Relaxed structures from a DFT study of these cases:
- the sublimation Zn2(C7H16NO)2(Et)2(s) → Zn2(C7H16NO)2(Et)2(g) (C7H16NO has SMILES CN(C)CCC(C)(C)[O-]); molecular crystal, 2 formula units per primitive cell
- the sublimation 1/2 Zn2(C7H16NO)2(Et)2(s) → ZnC9H21NO(g) (C7H16NO has SMILES CN(C)CCC(C)(C)[O-]); molecular crystal, 2 formula units per primitive cell
- gaseous Zn2(C7H16NO)2(Et)2 in the saturated vapor over solid Zn2(C7H16NO)2(Et)2 (C7H16NO has SMILES CN(C)CCC(C)(C)[O-]); molecular crystal, 2 formula units per primitive cell
- gaseous ZnC9H21NO in the saturated vapor over solid Zn2(C7H16NO)2(Et)2 (C7H16NO has SMILES CN(C)CCC(C)(C)[O-]); molecular crystal, 2 formula units per primitive cell
- gaseous Zn2(C7H16NO)2(Et)2 (C7H16NO has SMILES CN(C)CCC(C)(C)[O-]); 2 formula units per primitive cell
- gaseous ZnC9H21NO, the monomer of Zn2(C7H16NO)2(Et)2 (C7H16NO has SMILES CN(C)CCC(C)(C)[O-]); 2 formula units per primitive cell

They can include metastable forms, forms that only their symmetry keeps from distorting, and reference structures, such as a clean host or a free molecule. Many lattices were held, and may come from another functional.

The crystal (ZnC9H21NO), relaxed in rev-vdW-DF2 with the lattice free:
{"group": "P2_1/c", "cell": {"a": 8.9, "b": 7.803, "c": 17.613, "beta": 115.3}, "sites": [["C", "4e", 0.0116, 0.1176, 0.6435], ["C", "4e", 0.1044, 0.2123, 0.1742], ["C", "4e", 0.1113, 0.5335, 0.1991], ["C", "4e", 0.1576, 0.6257, 0.8531], ["C", "4e", 0.2243, 0.7042, 0.6048], ["C", "4e", 0.2729, 0.1353, 0.9493], ["C", "4e", 0.2864, 0.5633, 0.2062], ["C", "4e", 0.3396, 0.2352, 0.5218], ["C", "4e", 0.4728, 0.6303, 0.1442], ["H", "4e", 0.0253, 0.106, 0.1375], ["H", "4e", 0.036, 0.651, 0.1765], ["H", "4e", 0.0905, 0.7069, 0.5881], ["H", "4e", 0.1244, 0.5126, 0.2637], ["H", "4e", 0.1372, 0.1895, 0.2412], ["H", "4e", 0.1441, 0.642, 0.7883], ["H", "4e", 0.1722, 0.0564, 0.9519], ["H", "4e", 0.2191, 0.2099, 0.1648], ["H", "4e", 0.2202, 0.1994, 0.8874], ["H", "4e", 0.2273, 0.5064, 0.8788], ["H", "4e", 0.2313, 0.7337, 0.8914], ["H", "4e", 0.2401, 0.6607, 0.5493], ["H", "4e", 0.286, 0.612, 0.657], ["H", "4e", 0.3513, 0.6578, 0.2574], ["H", "4e", 0.3591, 0.0564, 0.7252], ["H", "4e", 0.369, 0.0451, 0.9489], ["H", "4e", 0.3945, 0.1943, 0.0822], ["H", "4e", 0.4441, 0.1624, 0.5193], ["H", "4e", 0.4566, 0.2206, 0.3042], ["H", "4e", 0.4713, 0.0021, 0.3388], ["H", "4e", 0.4826, 0.6729, 0.0869], ["N", "4e", 0.297, 0.6238, 0.1288], ["O", "4e", 0.0158, 0.5931, 0.9416], ["Zn", "4e", 0.1755, 0.0677, 0.5265]]}

A free molecule (18 C, 42 H, 2 N, 2 O and 2 Zn atoms), relaxed in rev-vdW-DF2:
66
pbc="F F F"
H 1.892 2.958 -1.539
H 2.145 4.058 -0.153
H 0.502 3.486 -0.571
H 3.503 1.266 -0.702
H 3.379 0.634 0.964
H 3.899 2.322 0.684
H -1.892 -2.958 1.539
H -2.145 -4.058 0.153
H -0.502 -3.486 0.571
H -3.503 -1.266 0.702
H -3.379 -0.634 -0.964
H -3.899 -2.322 -0.684
H -2.73 2.634 -3.46
H -2.276 0.945 -3.179
H -1.03 2.206 -3.182
H 2.73 -2.634 3.46
H 2.276 -0.945 3.179
H 1.03 -2.206 3.182
H 1.622 1.379 2.456
H 2.053 3.07 2.218
H -1.622 -1.379 -2.456
H -2.053 -3.07 -2.218
H -0.958 0.933 3.906
H -0.014 0.056 2.65
H -1.773 -0.122 2.691
H -2.506 2.742 3.187
H -3.215 1.614 1.982
H -2.555 3.183 1.444
H 0.958 -0.933 -3.906
H 0.014 -0.056 -2.65
H 1.773 0.122 -2.691
H 2.506 -2.742 -3.187
H 3.215 -1.614 -1.982
H 2.555 -3.183 -1.444
H -0.101 3.101 3.179
H -0.293 3.594 1.483
H 0.101 -3.101 -3.179
H 0.293 -3.594 -1.483
H -3.297 1.969 -1.078
H -2.072 3.231 -1.095
H 3.297 -1.969 1.078
H 2.072 -3.231 1.095
O 0.945 0.908 -0.135
O -0.945 -0.908 0.135
C 1.563 3.195 -0.516
C 3.225 1.523 0.333
C -1.563 -3.195 0.516
C -3.225 -1.523 -0.333
C -2.064 1.982 -2.865
C 2.064 -1.982 2.865
C 1.386 2.27 1.849
C -1.386 -2.27 -1.849
C 1.756 1.962 0.379
C -1.756 -1.962 -0.379
C -0.951 0.588 2.85
C -2.418 2.353 2.152
C 0.951 -0.588 -2.85
C 2.418 -2.353 -2.152
C -0.043 2.736 2.129
C 0.043 -2.736 -2.129
C -2.244 2.168 -1.351
C 2.244 -2.168 1.351
N -1.108 1.722 1.928
N 1.108 -1.722 -1.928
Zn -1.065 1.058 -0.213
Zn 1.065 -1.058 0.213

A free molecule (9 C, 21 H, 1 N, 1 O and 1 Zn atoms), relaxed in rev-vdW-DF2:
33
pbc="F F F"
H -3.498 2.609 -2.765
H -3.057 0.92 -3.09
H -1.856 2.2 -3.3
H 2.716 0.245 -1.949
H 3.52 -0.016 -0.372
H 2.081 1.038 -0.493
H 2.387 -2.185 -2.365
H 1.611 -3.217 -1.139
H 3.252 -2.561 -0.843
H -3.109 1.389 -0.581
H -1.917 2.665 -0.79
H 0.763 -2.272 0.939
H 2.377 -1.659 1.299
H -1.447 -1.111 2.814
H -1.308 -1.778 1.151
H -2.517 -0.516 1.502
H -0.787 1.29 3.185
H -1.88 1.736 1.831
H -0.161 2.215 1.781
H 0.902 -0.512 2.774
H 1.49 0.657 1.576
O 0.39 -0.896 -1.337
Zn -0.813 0.412 -0.893
C -2.688 1.865 -2.662
C 2.544 0.111 -0.871
C 2.265 -2.343 -1.284
C -2.247 1.694 -1.201
C 1.406 -1.38 0.851
C 1.619 -1.099 -0.658
C -1.501 -0.867 1.733
C -0.858 1.421 2.085
C 0.854 -0.235 1.697
N -0.532 0.179 1.375

A free molecule (9 C, 21 H, 1 N, 1 O and 1 Zn atoms), relaxed in rev-vdW-DF2:
33
pbc="F F F"
H 3.183 2.331 -2.975
H 1.795 2.688 -1.936
H 1.566 1.752 -3.42
H 0.375 -3.516 0.516
H -0.452 -3.044 2.032
H 0.839 -2.016 1.346
H -1.752 -3.699 -0.764
H -2.916 -2.352 -0.782
H -2.681 -3.305 0.716
H 3.208 0.788 -0.967
H 2.994 -0.13 -2.453
H -2.448 -0.275 0.384
H -2.227 -1.156 1.895
H -1.53 2.642 0.489
H -1.662 1.353 -0.758
H -0.395 2.599 -0.9
H 0.537 2.655 1.95
H 1.534 2.547 0.46
H 1.715 1.318 1.742
H -1.293 1.003 2.252
H 0.042 -0.166 2.2
O -0.448 -1.468 -0.972
Zn 0.909 -0.239 -1.043
C 2.248 1.906 -2.569
C -0.017 -2.664 1.092
C -2.173 -2.879 -0.164
C 2.499 0.602 -1.794
C -1.683 -0.742 1.027
C -1.049 -1.912 0.234
C -0.958 1.976 -0.191
C 0.994 1.96 1.215
C -0.731 0.316 1.579
N -0.023 1.127 0.562
